Relaxed structures from a DFT study of an interstitial N2 molecule in amorphous In-Ga-Zn oxide (In:Ga:Zn = 5:1:6)

They can include metastable forms and reference structures, such as a clean host or a free molecule. Learned potentials proposed many of the starting structures, and made any amorphous part.

A periodic cell (Ga6In30N2O90Zn36), relaxed in r2SCAN:
164
Lattice="12.7547 0 0 0 12.7547 0 0 0 12.7547" pbc="T T T"
In 7.578 11.425 0.049
Zn 12.451 8.425 0.062
In 1.3 11.596 0.051
O 7.292 0.737 0.197
In 8.764 2.317 0.227
O 2.025 1.081 0.255
Zn 4.717 10.131 0.387
O 0.923 4.337 0.495
Zn 10.259 6.093 0.485
Zn 9.799 9.511 0.646
In 11.764 3.48 0.703
O 6.892 3.29 0.762
O 3.191 11.374 1.104
Zn 3.061 4.653 1.466
In 6.425 5.196 1.47
O 6.885 7.343 1.487
O 9.141 11.17 1.546
O 9.942 7.762 1.641
O 3.593 8.608 1.649
O 4.694 1.194 1.738
O 0.353 7.757 1.743
O 6.236 10.089 1.688
O 12.746 12.095 1.669
Zn 0.515 5.778 1.799
In 10.575 0.248 1.917
O 11.993 1.953 1.982
O 11.438 5.166 2.145
In 6.743 1.134 2.151
In 1.197 1.319 2.155
O 8.919 1.753 2.336
O 4.737 4.839 2.635
O 2.332 2.974 2.746
O 8.152 5.076 2.7
In 5.372 8.459 2.721
O 2.162 5.831 2.803
Zn 7.772 10.51 2.893
Ga 2.984 11.17 2.897
In 8.399 7.12 3.066
In 11.521 7.897 3.126
In 2.05 7.954 3.108
In 4.353 2.675 3.352
O 1.679 10.009 3.502
O 7.197 12.288 3.516
In 12.685 11.294 3.612
O 1.939 12.649 3.605
O 6.405 2.573 3.654
O 11.198 9.82 3.688
In 8.336 3.263 3.774
O 10.766 12.592 3.924
Ga 11.176 4.957 4.01
O 4.397 10.746 3.969
Zn 1.773 4.306 4.085
O 6.311 7.005 4.058
O 8.165 9.002 4.172
O 10.239 6.623 4.268
N 12.726 1.754 4.373
O 3.762 7.857 4.38
Zn 8.774 0.113 4.531
In 4.561 5.85 4.612
O 0.381 7.68 4.566
Zn 5.539 12.239 4.573
O 10.069 3.746 4.742
O 4.279 1.092 4.806
O 0.104 4.864 4.771
O 3.54 4.081 5.009
Zn 9.729 9.899 5.022
N 12.276 2.405 5.129
Ga 2.626 0.423 5.269
O 8.367 1.759 5.513
In 3.51 9.662 5.626
Zn 12.713 9.255 5.656
O 12.723 11.279 5.76
In 6.702 7.914 5.89
Zn 11.069 12.27 5.893
Zn 0.466 6.343 6.026
O 9.23 11.539 5.955
Zn 10.084 7.101 6.188
O 1.892 1.739 6.279
Zn 10.023 2.417 6.303
O 10.852 8.907 6.336
O 5.518 9.513 6.265
O 3.006 11.717 6.401
O 6.215 12.475 6.373
Zn 3.467 2.848 6.528
O 1.702 9.253 6.635
O 5.115 6.445 6.678
O 8.237 6.87 6.836
In 6.685 1.755 6.853
O 6.542 3.823 6.878
O 11.197 1.055 7.01
O 11.537 6.194 7.043
Zn 8.156 4.839 7.25
Zn 7.827 11.735 7.281
Zn 0.332 1.764 7.449
Zn 1.266 11.237 7.361
Zn 4.515 12.467 7.394
O 9.688 3.79 7.608
O 1.745 6.521 7.572
Zn 3.594 7.163 7.731
O 4.655 1.615 7.814
Ga 11.223 4.687 7.957
O 3.455 3.942 8.121
O 0.013 3.618 8.17
Zn 10.889 9.018 8.209
Zn 5.748 9.835 8.173
In 5.459 4.934 8.317
Zn 1.153 8.334 8.306
O 0.542 0.039 8.395
O 7.616 10.171 8.351
Zn 1.758 4.778 8.53
O 7.463 0.661 8.556
O 4.034 8.887 8.603
Zn 11.293 12.587 8.602
Zn 8.009 7.227 8.903
O 4.838 11.437 9.014
O 7.562 5.34 9.122
O 1.397 10.24 9.168
O 10.761 10.788 9.18
Ga 3.981 2.433 9.358
O 9.624 8.135 9.42
O 12.33 8.247 9.408
O 4.285 6.32 9.475
O 10.646 1.177 9.844
O 10.902 5.042 9.81
Zn 8.766 1.079 9.918
Zn 1.549 0.203 10.008
O 2.341 1.974 10.019
Zn 12.361 3.691 10.138
O 5.088 3.785 10.114
Zn 4.992 7.991 10.142
In 8.789 9.997 10.102
In 3.287 10.345 10.051
O 6.859 8.169 10.158
In 6.205 12.484 10.165
Zn 10.978 7.071 10.418
O 1.399 4.6 10.455
In 12.425 10.162 10.469
In 8.949 4.62 10.621
O 8.168 11.954 10.757
O 4.965 1.292 10.896
O 8.067 2.719 10.919
O 2.757 11.991 11.202
O 12.72 12.23 11.234
In 4.075 5.409 11.338
Ga 11.519 0.863 11.404
O 4.14 9.079 11.529
O 12.485 2.462 11.607
In 6.002 2.902 11.744
O 9.014 6.404 11.732
Zn 0.874 5.867 11.793
In 1.901 2.896 11.863
O 11.133 9.56 12.022
O 11.915 6.634 12.106
In 7.302 7.53 12.131
O 8.23 9.48 12.141
O 1.199 9.565 12.139
O 5.551 11.571 12.058
O 5.96 5.791 12.198
O 2.607 6.47 12.379
O 3.744 3.722 12.59
O 9.975 4.037 12.62
In 4.075 0.313 12.683
O 10.266 0.827 12.705
Zn 2.688 8.344 12.658

A periodic cell (Ga6In30N2O90Zn36), relaxed in HSE06:
164
Lattice="12.7547 0 0 0 12.7547 0 0 0 12.7547" pbc="T T T"
In 7.622 11.471 0.02
Zn 12.464 8.428 0.064
In 1.311 11.589 0.053
O 7.315 0.779 0.186
In 8.786 2.345 0.233
O 2.038 1.085 0.251
Zn 4.741 10.16 0.391
O 0.919 4.35 0.488
Zn 10.277 6.108 0.473
Zn 9.794 9.515 0.636
O 6.918 3.34 0.703
In 11.782 3.484 0.71
O 3.197 11.379 1.113
Zn 3.053 4.625 1.483
In 6.42 5.201 1.466
O 6.905 7.338 1.49
O 9.117 11.176 1.53
O 9.95 7.766 1.645
O 4.718 1.218 1.706
O 3.568 8.574 1.677
O 6.194 10.046 1.724
O 0.007 12.094 1.667
Zn 0.513 5.783 1.8
O 0.339 7.754 1.758
In 10.586 0.278 1.917
O 12.024 1.947 1.961
In 6.753 1.136 2.136
In 1.217 1.307 2.142
O 11.444 5.152 2.15
O 8.923 1.773 2.325
O 4.739 4.84 2.632
O 2.344 2.958 2.747
O 8.12 5.088 2.723
In 5.358 8.403 2.692
O 2.159 5.827 2.804
Zn 7.741 10.502 2.87
Ga 2.97 11.161 2.901
In 8.403 7.123 3.057
In 2.035 7.948 3.123
In 11.517 7.899 3.132
In 4.363 2.674 3.343
O 1.655 10.006 3.474
O 7.181 12.295 3.494
O 6.413 2.588 3.602
In 12.678 11.288 3.595
O 1.941 12.652 3.6
O 11.209 9.813 3.698
In 8.335 3.269 3.761
O 10.748 12.584 3.897
Ga 11.178 4.954 4.012
O 4.36 10.769 4.004
Zn 1.775 4.297 4.083
O 6.277 7.004 4.053
O 8.166 8.989 4.149
O 10.243 6.62 4.26
N 12.728 1.749 4.356
O 3.733 7.847 4.401
Zn 8.749 0.112 4.528
In 4.535 5.851 4.604
O 0.372 7.681 4.57
Zn 5.533 12.253 4.571
O 10.064 3.737 4.716
O 4.279 1.105 4.792
O 0.105 4.862 4.77
O 3.547 4.081 5.003
Zn 9.719 9.885 5.017
N 12.265 2.395 5.097
Ga 2.633 0.427 5.258
O 8.343 1.761 5.51
Zn 12.704 9.267 5.643
In 3.509 9.662 5.63
O 12.717 11.287 5.735
In 6.664 7.866 5.891
O 9.221 11.535 5.938
Zn 11.062 12.276 5.865
Zn 0.454 6.341 6.032
Zn 10.077 7.102 6.182
O 1.891 1.745 6.257
Zn 10.006 2.411 6.297
O 10.842 8.906 6.343
O 5.498 9.461 6.292
O 3.007 11.732 6.4
O 6.212 12.479 6.376
Zn 3.464 2.852 6.531
O 1.701 9.274 6.631
O 5.112 6.409 6.676
O 8.22 6.875 6.836
In 6.692 1.744 6.882
O 6.544 3.8 6.925
O 11.193 1.047 6.998
O 11.524 6.189 7.044
Zn 8.149 4.838 7.27
Zn 7.823 11.721 7.272
Zn 0.332 1.758 7.436
Zn 1.268 11.246 7.351
Zn 4.514 12.467 7.402
O 9.693 3.796 7.587
O 1.748 6.526 7.584
O 4.656 1.614 7.822
Zn 3.611 7.134 7.754
Ga 11.221 4.682 7.953
O 3.461 3.933 8.137
O 0.002 3.612 8.165
Zn 10.883 9.035 8.216
Zn 5.734 9.818 8.19
In 5.465 4.913 8.339
Zn 1.174 8.35 8.31
O 0.553 0.044 8.397
O 7.596 10.197 8.389
Zn 1.758 4.775 8.539
O 7.458 0.659 8.568
O 4.019 8.865 8.643
Zn 11.313 12.598 8.611
Zn 8.006 7.229 8.921
O 4.828 11.428 9.023
O 7.571 5.339 9.138
O 1.401 10.253 9.182
O 10.764 10.794 9.195
Ga 3.988 2.43 9.365
O 9.62 8.144 9.431
O 12.336 8.27 9.399
O 4.311 6.292 9.491
O 10.891 5.038 9.802
Zn 8.774 1.084 9.92
O 10.655 1.165 9.861
Zn 1.553 0.203 10.021
O 2.364 1.964 10.043
Zn 12.345 3.673 10.133
O 5.103 3.766 10.135
In 8.793 10.002 10.103
In 3.281 10.341 10.062
Zn 4.977 7.976 10.178
O 6.845 8.16 10.171
In 6.207 12.458 10.154
O 1.366 4.575 10.447
Zn 11.008 7.075 10.389
In 12.427 10.166 10.476
In 8.957 4.634 10.63
O 8.17 11.961 10.748
O 4.987 1.271 10.893
O 8.104 2.731 10.914
O 2.768 11.984 11.214
O 12.729 12.23 11.246
Ga 11.527 0.86 11.42
In 4.093 5.396 11.359
O 4.151 9.113 11.545
O 12.488 2.457 11.615
In 6.055 2.846 11.715
Zn 0.881 5.865 11.774
O 8.989 6.387 11.755
In 1.895 2.902 11.86
O 11.151 9.579 12.036
O 11.921 6.648 12.09
In 7.307 7.542 12.136
O 8.224 9.498 12.129
O 1.203 9.573 12.145
O 5.59 11.6 12.083
O 5.923 5.866 12.233
O 2.605 6.5 12.299
O 3.711 3.733 12.588
O 10.006 4.035 12.62
In 4.075 0.316 12.68
O 10.269 0.833 12.716
Zn 2.707 8.353 12.666
